Relaxed point defects in Ba2CaWO6 (I4/m)

Each is one defect in a periodic cell, named by the atoms that it adds and removes. Nearby atoms may have rearranged, and its site needn't be the most stable one. Unless it was free, the lattice is the bulk crystal's, which may come from another functional.

O in place of one W atom (Ba12Ca6O37W5, charge -1, atomic moments summing to 2.6 μB), loosely relaxed in r2SCAN:
60
Lattice="2.9641 -8.8924 -4.2198 8.8924 -2.9641 4.2198 -2.9641 -8.8924 4.2198" pbc="T T T"
Ba 2.966 -11.755 -1.959
Ba 5.826 -8.874 -1.975
O 2.824 -8.7 -1.963
O 2.605 -8.487 -0.56
O 1.65 -7.434 -0.382
O 4.443 -13.605 -0.073
O 1.702 -13.403 -0.139
O 7.71 -13.32 -0.077
O 1.492 -16.076 0.041
W 2.987 -14.847 -0.017
Ca 5.964 -11.912 0.004
O 1.399 -10.338 0.012
O 7.412 -10.135 0
W 8.872 -8.904 0.028
O 4.553 -7.452 0.023
O 1.502 -4.236 0.041
W 2.955 -2.959 0.038
O 4.354 -10.415 0.075
O 10.089 -10.39 0.052
O 4.205 -4.412 0.112
O 8.77 -14.801 1.933
O 2.947 -14.697 1.906
O 8.795 -8.799 1.928
O 2.921 -2.879 1.949
Ba 2.94 -11.683 1.995
Ba 5.744 -8.895 1.981
Ba 2.995 -6.078 1.991
Ba 5.908 -14.84 2.093
Ba 0.097 -14.745 2.1
Ba 8.864 -11.91 2.116
Ba 0.108 -8.966 2.073
O 2.913 -8.885 2.084
Ba 8.9 -5.921 2.156
O 5.98 -17.828 2.305
O 0 -11.918 2.316
O 6.004 -11.932 2.309
O 0.082 -6.098 2.273
O 6.049 -5.939 2.303
O 4.708 -16.284 4.113
O 7.423 -16.606 4.243
Ca 8.825 -14.886 4.219
Ca 3.027 -14.724 4.203
O 4.424 -13.012 4.226
W 5.943 -11.848 4.227
O 1.46 -10.619 4.22
O -1.273 -10.393 4.204
O 4.763 -10.336 4.187
Ca 8.849 -8.879 4.208
O 4.423 -7.124 4.178
W 5.934 -5.945 4.224
O 7.109 -13.389 4.318
O 7.467 -10.687 4.254
Ca 2.967 -8.9 4.287
O 1.227 -7.426 4.35
O 7.136 -7.434 4.321
O 7.436 -4.724 4.316
O 5.876 -11.818 6.171
Ba 2.948 -11.842 6.326
Ba 5.943 -8.91 6.358
Ca 5.915 -11.843 8.415

O in place of one W atom (Ba12Ca6O37W5, charge -3, atomic moments summing to 0.9 μB), loosely relaxed in r2SCAN:
60
Lattice="2.9641 -8.8924 -4.2198 8.8924 -2.9641 4.2198 -2.9641 -8.8924 4.2198" pbc="T T T"
O 3.093 -8.827 -2.188
Ba 5.69 -8.951 -2.029
Ba 2.927 -6.144 -2.005
Ba 2.966 -11.511 -1.788
O 1.462 -16.064 -0.198
O 7.435 -10.149 -0.188
O 7.815 -13.267 -0.068
W 2.916 -14.855 -0.007
O 1.707 -13.387 0.037
Ca 6.036 -11.952 0.007
O 10.098 -10.41 -0.026
W 8.878 -8.948 -0.017
O 1.506 -7.19 0.026
O 1.414 -4.103 0.003
O 4.432 -13.625 0.148
O 1.368 -10.358 0.093
O 4.169 -4.464 0.075
O 4.52 -10.474 0.16
O 4.379 -7.543 0.316
O 3.338 -8.539 0.523
O 2.817 -15.003 1.933
O 8.793 -14.919 1.918
Ba 2.927 -11.713 1.918
Ba 0.207 -8.888 1.914
O 8.762 -8.944 1.902
O 2.939 -2.923 1.899
Ba 5.948 -9.02 2.018
O 3.119 -8.677 1.952
Ba 2.82 -5.871 2.033
Ba 5.9 -14.852 2.11
Ba 8.871 -5.963 2.124
O 6.054 -17.724 2.249
O 0.009 -12.01 2.289
O 6.171 -11.886 2.3
O 0.036 -5.812 2.31
O 6.068 -5.843 2.265
Ba 9.3 -11.849 2.394
O 4.404 -13.086 3.981
O 1.52 -10.638 4.132
O 4.679 -10.38 4.082
O -1.145 -10.317 4.056
O 4.325 -7.021 4.132
O 4.674 -16.325 4.158
Ca 8.829 -14.91 4.232
Ca 2.967 -14.782 4.207
W 5.918 -11.887 4.178
W -0.026 -11.845 4.17
Ca 2.966 -8.857 4.236
O 6.949 -7.549 4.156
O 1.211 -7.429 4.182
W 5.927 -5.93 4.209
O 7.388 -16.63 4.302
O 7.083 -13.401 4.344
Ca 8.792 -8.777 4.255
O 7.522 -4.87 4.327
O 7.346 -10.63 4.4
O 5.647 -11.952 6.084
Ba 2.905 -11.845 6.237
Ba 5.917 -8.905 6.317
Ca 5.935 -11.9 8.331

O in place of one W atom (Ba12Ca6O37W5, charge -5, atomic moments summing to 0.9 μB), loosely relaxed in r2SCAN:
60
Lattice="2.9641 -8.8924 -4.2198 8.8924 -2.9641 4.2198 -2.9641 -8.8924 4.2198" pbc="T T T"
O 2.997 -9.079 -2.152
Ba 2.709 -6.046 -2.132
Ba 5.606 -8.927 -1.93
Ba 2.967 -11.657 -1.837
O 4.214 -7.116 -0.605
O 4.496 -13.698 -0.232
O 1.686 -13.427 -0.189
O 1.39 -7.307 -0.182
W 2.964 -14.851 0.012
O 7.813 -13.241 -0.041
Ca 5.978 -11.985 -0.034
O 1.338 -10.435 0.033
O 7.384 -10.141 -0.048
W 8.802 -8.915 -0.007
W 2.931 -2.97 0.018
O 1.447 -16.047 0.132
O 4.437 -10.529 0.119
O 1.42 -4.172 0.071
O 10.077 -10.39 0.156
O 4.213 -4.369 0.259
O 4.958 -7.757 0.442
Ba 2.904 -6.365 1.736
O 8.726 -14.843 1.927
O 3.046 -14.476 1.874
Ba 2.865 -11.545 1.911
Ba 0.29 -8.943 1.893
O 8.678 -8.701 1.898
O 2.848 -2.782 1.926
Ba 5.902 -14.82 2.026
Ba 5.769 -9.147 2.164
O 2.874 -8.902 2.202
Ba 8.871 -5.915 2.159
O 6.083 -17.941 2.309
O 0.03 -12.119 2.323
O 5.948 -12.03 2.322
O -0.025 -6.18 2.305
O 6.086 -5.882 2.306
Ba 9.235 -11.937 2.39
O 4.75 -16.263 3.941
O -1.224 -10.385 3.963
O 4.316 -7.032 4.149
O 7.381 -16.637 4.217
Ca 8.811 -14.944 4.234
Ca 2.987 -14.732 4.158
W 5.907 -11.899 4.238
O 1.439 -10.629 4.208
O 7.306 -10.624 4.22
O 4.634 -10.438 4.206
W 5.9 -5.936 4.208
O 4.437 -13.097 4.306
Ca 2.906 -8.886 4.311
Ca 8.773 -8.821 4.258
O 6.944 -7.538 4.31
O 7.512 -4.859 4.306
O 7.111 -13.383 4.392
O 1.15 -7.459 4.498
O 5.807 -11.793 6.17
Ba 2.906 -11.856 6.284
Ba 5.94 -8.945 6.403
Ca 5.935 -11.888 8.388

Ba in place of one O atom (Ba13Ca6O35W6, charge +2), loosely relaxed in r2SCAN:
60
Lattice="2.9641 -8.8924 -4.2198 8.8924 -2.9641 4.2198 -2.9641 -8.8924 4.2198" pbc="T T T"
Ba 2.108 -9.5 -2.058
O 4.241 -10.2 -0.449
O 4.516 -7.551 -0.317
O 4.315 -13.553 -0.131
O 1.595 -13.515 -0.065
Ca 5.759 -11.82 -0.081
O 7.507 -13.437 -0.009
Ca 0.054 -11.769 -0.043
O 7.414 -10.153 0.012
O 1.879 -7.528 -0.043
Ca 0.072 -6.101 -0.03
O 1.604 -4.405 0.019
W 2.916 -2.952 0.01
W 2.928 -14.909 0.084
O 1.472 -1.651 0.195
O 1.558 -16.23 0.325
O 10.207 -10.393 0.259
O 1.715 -10.263 0.306
W 3.295 -8.793 0.351
O 9.249 -14.419 1.892
Ba 8.176 -11.684 1.904
O 8.87 -8.823 1.943
O 2.992 -3.071 1.928
O 3.055 -14.666 1.958
Ba 0.135 -3.555 2.03
Ba 3.112 -17.813 2.126
Ba 5.885 -14.807 2.106
Ba 0.017 -14.679 2.142
Ba 0.149 -8.942 2.054
Ba 8.915 -5.98 2.096
Ba 5.822 -2.978 2.092
Ba 2.862 -11.856 2.153
O 5.623 -11.881 2.223
O 2.909 -8.859 2.191
Ba 6.006 -8.748 2.243
Ba 3.01 -5.894 2.224
O -0.154 -11.826 2.298
O -0.087 -6.168 2.322
O 5.779 -6.069 2.302
O 6.025 -17.985 2.355
O 7.324 -4.543 3.848
O 7.209 -13.212 4.004
O 7.203 -10.454 3.957
O 7.397 -16.507 4.148
W 5.983 -17.776 4.245
O 4.705 -16.357 4.168
Ca 2.997 -14.788 4.235
O 1.35 -13.182 4.154
W 5.838 -11.847 4.182
O 1.274 -10.474 4.223
W 5.979 -5.864 4.218
O 4.509 -10.509 4.27
O 1.334 -7.336 4.327
O 7.29 -7.294 4.27
Ca 2.985 -8.876 4.351
O 4.552 -13.196 4.468
O 4.615 -7.215 4.501
O 6.225 -11.676 6.021
Ba 5.947 -8.853 6.29
Ca 6.003 -11.8 8.052

Ba in place of one O atom (Ba13Ca6O35W6, charge +4), loosely relaxed in r2SCAN:
60
Lattice="2.9641 -8.8924 -4.2198 8.8924 -2.9641 4.2198 -2.9641 -8.8924 4.2198" pbc="T T T"
Ba 2.251 -9.678 -2.31
O 4.178 -10.11 -0.338
O 1.695 -7.739 -0.346
O 4.281 -7.53 -0.159
O 1.603 -13.552 -0.061
O 4.309 -13.552 -0.054
Ca 5.78 -11.793 -0.051
O 7.534 -13.436 0.045
Ca 0.033 -11.794 -0.043
O 7.444 -10.174 0.031
Ca 0.043 -6.088 -0.045
Ca 5.924 -5.926 0.042
O 1.661 -4.442 0.034
W 2.909 -2.943 0.011
W 2.945 -14.94 0.111
O 1.414 -1.658 0.191
O 1.591 -16.279 0.307
O 10.241 -10.373 0.281
O 1.721 -10.195 0.336
W 3.048 -8.806 0.397
O 9.342 -14.442 1.91
O 8.893 -8.796 1.943
O 2.963 -2.994 1.936
O 3.011 -14.743 1.988
Ba 8.282 -11.672 1.971
Ba 3.129 -17.802 2.148
Ba 5.883 -14.796 2.136
Ba -0.016 -14.666 2.1
Ba 0.176 -3.702 2.059
Ba 5.811 -2.972 2.098
Ba 2.891 -11.975 2.188
O 5.662 -11.864 2.198
Ba 0 -8.961 2.156
Ba 6.086 -8.766 2.201
O 3.188 -8.616 2.161
O -0.16 -11.809 2.305
O -0.045 -6.223 2.329
O 5.799 -6.047 2.337
Ba 3.063 -5.796 2.296
O 6.031 -17.99 2.362
O 7.178 -10.426 3.931
O 7.32 -4.484 3.862
O 7.234 -13.192 3.992
O 7.367 -16.48 4.13
W 5.83 -11.851 4.123
W 5.981 -17.777 4.25
O 4.65 -16.403 4.178
O 1.365 -13.133 4.2
O 4.463 -10.549 4.23
O 1.242 -10.429 4.182
O 7.322 -7.268 4.245
W 5.983 -5.866 4.233
O 1.368 -7.337 4.331
O 4.557 -13.219 4.392
Ca 2.996 -8.882 4.381
O 4.646 -7.194 4.546
O 6.245 -11.669 5.951
Ba 5.963 -8.831 6.248
Ba 5.936 -14.854 6.307
Ca 5.982 -11.698 7.936

Ba in place of one O atom (Ba13Ca6O35W6, charge +3, atomic moments summing to 0.9 μB), loosely relaxed in r2SCAN:
60
Lattice="2.9641 -8.8924 -4.2198 8.8924 -2.9641 4.2198 -2.9641 -8.8924 4.2198" pbc="T T T"
Ba 2.168 -9.682 -2.185
O 4.209 -10.115 -0.415
O 1.769 -7.638 -0.331
O 4.317 -13.555 -0.088
O 1.604 -13.544 -0.073
Ca 5.762 -11.796 -0.064
O 4.424 -7.488 -0.065
Ca 0.05 -6.092 -0.051
O 7.518 -13.44 0.027
Ca 0.043 -11.781 -0.039
O 7.425 -10.158 0.019
O 1.652 -4.449 0.023
W 2.912 -2.949 0.017
W 2.943 -14.927 0.099
O 1.423 -1.677 0.218
O 1.584 -16.258 0.335
O 10.226 -10.38 0.269
O 1.668 -10.229 0.318
W 3.12 -8.771 0.335
O 9.286 -14.469 1.897
Ba 8.241 -11.655 1.941
O 8.866 -8.8 1.938
O 2.976 -3.056 1.938
O 3.041 -14.703 1.973
Ba 0.187 -3.686 2.033
Ba 5.896 -14.787 2.113
Ba 0.006 -14.658 2.109
Ba 0.076 -8.977 2.12
Ba 8.903 -5.969 2.094
Ba 5.813 -2.967 2.103
Ba 3.122 -17.789 2.154
Ba 2.868 -11.879 2.159
O 5.641 -11.865 2.215
O 3.024 -8.821 2.168
Ba 6.029 -8.748 2.205
O -0.174 -11.813 2.313
O -0.058 -6.222 2.324
O 5.807 -6.037 2.317
Ba 3.066 -5.858 2.262
O 6.026 -17.984 2.359
O 7.188 -10.429 3.939
O 7.311 -4.503 3.871
O 7.225 -13.193 3.989
O 7.387 -16.495 4.143
W 5.985 -17.771 4.245
O 4.684 -16.372 4.159
Ca 2.997 -14.774 4.246
O 1.372 -13.134 4.168
W 5.842 -11.842 4.159
O 1.237 -10.438 4.224
O 7.311 -7.279 4.24
W 5.975 -5.867 4.216
O 4.491 -10.526 4.265
O 1.359 -7.336 4.329
Ca 2.989 -8.882 4.365
O 4.567 -13.194 4.453
O 4.628 -7.212 4.497
O 6.258 -11.669 5.992
Ba 5.956 -8.842 6.258
Ca 6.002 -11.75 8.005

Ca in place of one O atom (Ba12Ca7O35W6, charge +2), loosely relaxed in r2SCAN:
60
Lattice="2.9641 -8.8924 -4.2198 8.8924 -2.9641 4.2198 -2.9641 -8.8924 4.2198" pbc="T T T"
Ba 2.97 -11.745 -2.186
O 3.086 -8.977 -1.953
Ba 2.889 -5.896 -2.017
Ba 6.045 -8.963 -1.69
O 4.404 -13.554 -0.387
O 1.354 -13.723 -0.162
O 1.575 -7.596 -0.191
O 7.55 -13.458 -0.066
O 1.738 -10.381 -0.077
O 4.31 -7.478 -0.053
Ca 5.901 -11.906 0.016
Ca 11.756 -11.857 -0.019
W 3.033 -8.881 -0.043
Ca 5.921 -5.873 0.045
W 2.951 -2.924 0.028
O 4.406 -10.186 0.147
W 8.925 -8.865 0.07
Ca -0.009 -5.938 0.083
O 1.61 -4.282 0.138
W 2.925 -14.618 0.151
O 7.54 -10.255 0.17
O 10.291 -10.215 0.179
O 4.37 -16.097 0.471
Ba 0.002 -9.085 1.241
O 8.914 -14.695 1.916
O 2.835 -8.774 1.892
O 2.971 -2.766 1.942
O 2.837 -14.423 1.98
Ba 8.864 -11.858 1.95
O 8.91 -8.728 1.987
Ba 2.99 -5.981 2.13
Ba 8.883 -5.907 2.123
Ba 5.863 -2.953 2.14
Ba 5.989 -14.833 2.15
Ba 2.901 -11.639 2.219
Ba 5.982 -8.876 2.168
O 5.72 -12.026 2.29
O -0.016 -11.914 2.301
O 5.92 -6.067 2.312
O 5.94 -17.96 2.373
O -0.146 -6.548 2.503
Ca -0.083 -8.498 3.88
O 7.285 -10.55 3.977
O 7.258 -16.402 4.144
O 7.193 -13.297 4.132
O 1.282 -10.344 4.145
O 7.298 -4.564 4.111
O 4.557 -16.416 4.192
Ca 8.887 -14.901 4.165
W 5.849 -11.869 4.183
O 4.551 -10.476 4.186
O -1.376 -10.403 4.167
W 5.929 -5.939 4.223
O 1.389 -13.083 4.333
Ca 2.967 -8.833 4.284
O 4.595 -7.304 4.312
O 7.319 -7.281 4.348
O 4.521 -13.17 4.476
O 6.122 -11.7 6.124
Ba 5.894 -8.93 6.257

Ca in place of one O atom (Ba12Ca7O35W6, charge +4), loosely relaxed in r2SCAN:
60
Lattice="2.9641 -8.8924 -4.2198 8.8924 -2.9641 4.2198 -2.9641 -8.8924 4.2198" pbc="T T T"
Ca 1.776 -10.07 -1.993
O 3.969 -10.056 -0.815
O 1.752 -7.883 -0.739
O 1.634 -13.527 -0.112
O 4.326 -13.469 -0.068
Ca 5.769 -11.744 -0.064
O 4.303 -7.516 -0.055
Ca 0.107 -6.087 -0.053
O 7.553 -13.413 0.029
Ca 0.001 -11.843 0.042
O 7.362 -10.108 0.02
O 1.747 -4.499 0.038
W 2.991 -14.875 0.053
O 1.521 -1.706 0.093
O 1.654 -16.241 0.166
O 10.169 -10.325 0.205
W 3.033 -8.823 0.21
O 1.68 -10.226 0.306
O 3.008 -14.742 1.944
Ba 8.266 -11.564 1.925
O 8.828 -8.791 1.939
Ba 0.268 -3.592 1.946
O 3.012 -3.01 1.928
O 9.112 -14.566 2.005
O 3.13 -8.75 2.014
Ba 3.135 -17.756 2.078
Ba 5.92 -14.76 2.145
Ba 0.023 -14.688 2.053
Ba 8.906 -5.935 2.122
Ba 5.908 -2.937 2.131
Ba 2.917 -11.947 2.209
O 5.707 -11.778 2.246
Ba -0.085 -8.968 2.18
O 5.971 -17.917 2.337
O -0.089 -11.884 2.313
Ba 6.058 -8.747 2.287
O 0.078 -6.172 2.286
Ba 3.094 -5.811 2.303
O 5.954 -5.924 2.374
O 7.272 -13.142 4.109
O 7.254 -10.454 4.11
W 5.945 -17.737 4.224
O 7.338 -16.462 4.171
O 4.643 -16.346 4.163
Ca 2.992 -14.8 4.249
O 1.446 -13.141 4.205
W 0.028 -11.86 4.227
W 5.868 -11.83 4.216
O 1.305 -10.448 4.169
O 4.574 -13.192 4.31
O 4.552 -10.469 4.264
Ca 2.998 -8.873 4.312
O 1.433 -7.265 4.312
O 7.324 -7.268 4.284
W 5.969 -5.878 4.271
O 7.363 -4.496 4.262
O 4.644 -7.212 4.442
O 6.015 -11.768 6.121
Ba 5.977 -8.877 6.313
Ca 5.972 -11.789 8.254

Ca in place of one O atom (Ba12Ca7O35W6, charge +3, atomic moments summing to 0.6 μB), loosely relaxed in r2SCAN:
60
Lattice="2.9641 -8.8924 -4.2198 8.8924 -2.9641 4.2198 -2.9641 -8.8924 4.2198" pbc="T T T"
Ba 2.951 -11.701 -2.216
O 3.132 -8.929 -1.969
Ba 2.904 -5.898 -2.026
Ba 6.066 -8.969 -1.639
O 4.317 -13.456 -0.422
O 1.443 -13.693 -0.173
O 1.586 -7.579 -0.185
O 7.499 -13.487 -0.062
O 1.749 -10.355 -0.111
Ca 5.923 -11.881 0.03
W 3.046 -8.865 -0.05
O 4.324 -7.459 -0.038
W 2.942 -2.953 0.03
W 3.007 -14.625 0.092
O 4.413 -10.175 0.147
W 8.946 -8.858 0.075
Ca -0.015 -5.936 0.057
O 7.558 -10.252 0.164
O 10.312 -10.202 0.163
O 1.629 -4.321 0.151
O 4.278 -16.115 0.451
Ba 0.031 -9.08 1.259
O 8.891 -14.715 1.916
O 2.877 -14.449 1.933
O 2.844 -8.767 1.882
O 2.991 -2.774 1.939
Ba 8.851 -11.857 1.962
O 8.923 -8.733 1.988
Ba 3.064 -5.969 2.097
Ba 5.868 -2.95 2.136
Ba 6.021 -14.845 2.189
Ba 2.913 -11.636 2.224
Ba 5.978 -8.872 2.181
O 5.726 -12.026 2.299
O -0.015 -11.916 2.308
O 5.91 -6.062 2.307
O 5.936 -17.928 2.37
O -0.214 -6.636 2.588
Ca -0.201 -8.606 3.93
O 7.292 -10.545 3.992
O 7.21 -13.292 4.138
O 1.237 -10.319 4.132
O 7.241 -4.548 4.126
O 4.583 -16.405 4.203
O 7.289 -16.404 4.159
Ca 8.913 -14.899 4.169
Ca 2.981 -14.758 4.247
W 5.862 -11.864 4.194
O -1.436 -10.465 4.182
O 4.55 -10.477 4.199
W 5.907 -5.948 4.221
Ca 8.737 -2.996 4.187
O 1.404 -13.08 4.32
Ca 2.947 -8.843 4.27
O 4.563 -7.307 4.298
O 7.301 -7.282 4.347
O 4.535 -13.165 4.485
O 6.139 -11.706 6.139
Ba 5.916 -14.797 6.333
Ba 5.866 -8.921 6.256

Ca in place of one O atom (Ba12Ca7O35W6, charge +1, atomic moments summing to 0.9 μB), loosely relaxed in r2SCAN:
60
Lattice="2.9641 -8.8924 -4.2198 8.8924 -2.9641 4.2198 -2.9641 -8.8924 4.2198" pbc="T T T"
Ba 2.972 -11.74 -2.167
O 3.045 -8.981 -1.972
Ba 2.891 -5.919 -1.999
Ba 5.965 -8.959 -1.655
O 4.402 -13.566 -0.419
O 1.349 -13.735 -0.16
O 1.566 -7.519 -0.222
O 7.546 -13.463 -0.064
O 1.733 -10.457 -0.096
Ca 5.896 -11.913 0.024
Ca 11.753 -11.856 -0.017
W 3.023 -8.89 -0.046
O 4.323 -7.43 -0.026
Ca 5.92 -5.867 0.045
W 2.95 -2.924 0.03
W 2.927 -14.622 0.147
W 8.91 -8.864 0.062
Ca -0.012 -5.927 0.071
O 1.608 -4.276 0.138
O 7.545 -10.263 0.169
O 4.428 -10.227 0.182
O 10.29 -10.21 0.17
O 4.364 -16.102 0.461
Ba 0.085 -9.059 1.212
O 8.897 -14.698 1.917
O 2.87 -8.778 1.92
O 2.978 -2.765 1.944
O 2.858 -14.412 1.976
Ba 8.888 -11.849 1.954
O 8.893 -8.708 1.973
Ba 2.993 -6.004 2.096
Ba 5.853 -2.947 2.141
Ba 5.99 -14.846 2.154
Ba 2.913 -11.621 2.203
Ba 5.947 -8.878 2.15
O 5.72 -12.06 2.306
O -0.018 -11.914 2.307
O 5.93 -6.068 2.314
O 5.938 -17.962 2.366
O -0.152 -6.541 2.492
Ca -0.096 -8.505 3.86
O 7.281 -10.544 3.966
O 7.256 -16.405 4.137
O 1.275 -10.338 4.144
O 7.288 -4.554 4.112
O 4.557 -16.408 4.169
Ca 8.888 -14.906 4.173
O 7.208 -13.296 4.154
W 5.869 -11.872 4.197
O 4.553 -10.486 4.199
O -1.383 -10.406 4.179
W 5.927 -5.938 4.222
O 1.392 -13.078 4.336
Ca 2.963 -8.837 4.284
O 4.595 -7.309 4.308
O 7.319 -7.271 4.36
O 4.535 -13.169 4.516
O 6.147 -11.688 6.137
Ba 5.925 -14.792 6.346
Ba 5.894 -8.93 6.253

Ca in place of one W atom (Ba12Ca7O36W5, charge -4), loosely relaxed in r2SCAN:
60
Lattice="2.9641 -8.8924 -4.2198 8.8924 -2.9641 4.2198 -2.9641 -8.8924 4.2198" pbc="T T T"
O 2.983 -8.961 -2.203
Ba 2.99 -11.706 -1.963
Ba 5.763 -8.897 -2.029
Ba 2.996 -6.075 -2.007
O 4.559 -13.728 -0.081
O 1.623 -7.126 -0.073
O 1.438 -15.982 -0.005
W 2.979 -14.818 -0.002
O 1.804 -13.296 -0.033
O 7.82 -13.244 0.048
Ca 6.001 -11.924 -0.007
O 10.045 -10.444 -0.029
O 1.185 -10.221 0.045
O 7.374 -10.055 -0.029
Ca 2.964 -8.894 0.001
W 8.885 -8.896 0.026
O 4.743 -7.566 -0.042
O 4.124 -4.49 0.036
W 2.949 -2.968 0.005
O 4.304 -10.661 0.076
O 1.369 -4.059 0.083
O 8.885 -14.885 1.932
O 2.997 -14.706 1.916
O 8.848 -8.841 1.928
O 2.989 -2.928 1.929
Ba 2.932 -11.712 2.01
Ba 0.165 -8.89 2.03
Ba 5.738 -8.895 1.977
Ba 2.939 -6.08 1.967
Ba 5.917 -14.817 2.085
Ba 8.904 -5.935 2.137
Ba 9.084 -11.855 2.249
O 2.944 -8.823 2.205
O 5.97 -17.741 2.32
O -0.032 -11.974 2.307
O 5.974 -11.91 2.294
O -0.026 -5.964 2.294
O 5.936 -5.866 2.29
O -1.135 -10.309 4.114
O 7.515 -16.711 4.248
O 4.85 -16.181 4.195
Ca 8.84 -14.9 4.238
Ca 3.016 -14.744 4.204
O 7.006 -13.461 4.249
O 4.342 -12.933 4.193
W 5.936 -11.855 4.196
O 1.526 -10.696 4.226
Ca 8.819 -8.826 4.229
O 7 -7.507 4.173
O 4.35 -7.034 4.235
W 5.928 -5.929 4.221
O 7.506 -4.825 4.207
O 7.446 -10.695 4.253
O 4.774 -10.308 4.25
Ca 2.944 -8.887 4.311
O 1.134 -7.478 4.327
O 5.883 -11.902 6.122
Ba 2.944 -11.85 6.314
Ba 5.947 -8.901 6.346
Ca 5.949 -11.864 8.351

Ca in place of one W atom (Ba12Ca7O36W5, charge -3, atomic moments summing to 0.9 μB), relaxed in r2SCAN:
60
Lattice="2.9641 -8.8924 -4.2198 8.8924 -2.9641 4.2198 -2.9641 -8.8924 4.2198" pbc="T T T"
O 2.987 -8.993 -2.184
Ba 5.797 -8.901 -2.051
Ba 2.98 -11.741 -1.998
Ba 2.997 -6.049 -2.023
O 4.532 -13.696 -0.066
O 1.627 -7.15 -0.056
O 1.438 -15.994 0.011
W 2.971 -14.818 0.003
O 1.791 -13.3 -0.032
O 7.8 -13.253 0.036
Ca 6.003 -11.919 -0.011
O 10.056 -10.439 -0.012
O 1.19 -10.199 0.028
O 7.38 -10.063 -0.026
Ca 2.964 -8.894 0.001
W 8.888 -8.897 0.027
O 4.738 -7.588 -0.026
O 4.138 -4.487 0.035
W 2.958 -2.969 -0.001
O 4.301 -10.638 0.059
O 1.396 -4.091 0.069
O 8.882 -14.873 1.931
O 2.98 -14.713 1.924
O 8.845 -8.851 1.934
O 2.993 -2.923 1.923
Ba 2.932 -11.739 2.027
Ba 5.781 -8.895 2.007
Ba 2.948 -6.045 2
Ba 5.915 -14.817 2.085
Ba 0.131 -8.885 2.053
Ba 8.906 -5.934 2.138
Ba 9.04 -11.855 2.216
O 2.941 -8.793 2.186
O 5.97 -17.753 2.319
O -0.016 -11.966 2.298
O 5.977 -11.9 2.288
O -0.03 -5.971 2.3
O 5.939 -5.877 2.292
O -1.148 -10.325 4.115
O 4.839 -16.196 4.196
Ca 8.837 -14.889 4.231
Ca 3.019 -14.754 4.211
O 7.018 -13.447 4.247
O 4.349 -12.949 4.188
W 5.932 -11.854 4.195
O 1.526 -10.685 4.211
O 7.44 -10.687 4.25
O 4.764 -10.312 4.233
Ca 8.817 -8.832 4.233
O 7.02 -7.498 4.186
O 4.36 -7.045 4.234
W 5.928 -5.929 4.221
O 7.496 -4.813 4.209
O 7.507 -16.695 4.253
Ca 2.95 -8.882 4.307
O 1.147 -7.462 4.327
O 5.885 -11.89 6.123
Ba 2.952 -11.85 6.312
Ba 5.94 -8.9 6.349
Ca 5.943 -11.869 8.355

W in place of one O atom (Ba12Ca6O35W7, charge +2), loosely relaxed in r2SCAN:
60
Lattice="2.9641 -8.8924 -4.2198 8.8924 -2.9641 4.2198 -2.9641 -8.8924 4.2198" pbc="T T T"
Ba 2.849 -5.911 -2.071
Ba 2.915 -11.924 -2.037
O 3.075 -8.808 -1.984
Ba 5.954 -8.847 -1.963
O 1.701 -10.303 -0.276
O 4.415 -13.591 -0.174
W 3.073 -8.866 -0.086
O 7.608 -13.365 -0.022
Ca 5.897 -11.901 -0.009
Ca 11.703 -11.941 0.029
O 4.353 -10.263 0.005
O 10.148 -10.331 0.006
W 8.842 -8.893 0.033
O 1.676 -7.513 -0.03
O 4.407 -7.544 0.004
O 1.547 -13.368 0.125
Ca 5.937 -5.822 0.095
O 4.05 -4.43 0.08
O 1.355 -3.931 0.063
W 2.834 -14.719 0.2
O 7.445 -10.206 0.163
Ba 0.254 -9.397 1.451
O 8.815 -14.802 1.908
O 2.942 -8.956 1.86
O 2.905 -2.726 1.892
Ba 8.903 -11.869 1.991
O 8.953 -8.817 1.955
Ba 5.906 -14.863 2.076
O 3.02 -14.665 2.084
Ba 2.995 -11.806 2.054
Ba 5.921 -8.861 2.123
Ba 8.855 -5.99 2.079
Ba 2.897 -6.031 2.159
Ba 5.819 -2.905 2.179
O 5.802 -17.846 2.318
O -0.126 -11.896 2.292
O -0.178 -6.153 2.323
O 5.819 -6.019 2.311
O 5.705 -12.015 2.381
W -0.673 -7.808 3.387
O 7.426 -10.645 3.93
Ca 8.799 -14.904 4.126
O 1.607 -10.764 4.09
O -0.897 -9.798 4.1
O 7.301 -16.515 4.155
O 7.132 -13.339 4.244
W 0.026 -11.792 4.221
W 5.962 -11.803 4.213
Ca 2.899 -8.933 4.19
Ca 8.866 -8.898 4.244
O 1.16 -7.454 4.216
O 4.374 -7.196 4.249
W 5.869 -5.969 4.207
O 7.361 -4.732 4.167
O 4.595 -16.356 4.263
O 4.724 -10.378 4.328
O 7.108 -7.43 4.257
O 4.563 -12.997 4.764
O 6.567 -11.372 6.342
Ba 5.76 -8.809 6.323
